Relaxed crystal structures

In4Ga (I4/m), relaxed in r2SCAN+rVV10:
{"group": "I4/m", "cell": {"a": 6.897, "c": 5.08}, "sites": [["In", "8h", 0.1997, 0.3875, 0], ["Ga", "2a", 0, 0, 0]]}

In4Al (I4/m), relaxed in r2SCAN+rVV10:
{"group": "I4/m", "cell": {"a": 6.835, "c": 5.149}, "sites": [["In", "8h", 0.2001, 0.3852, 0], ["Al", "2a", 0, 0, 0]]}
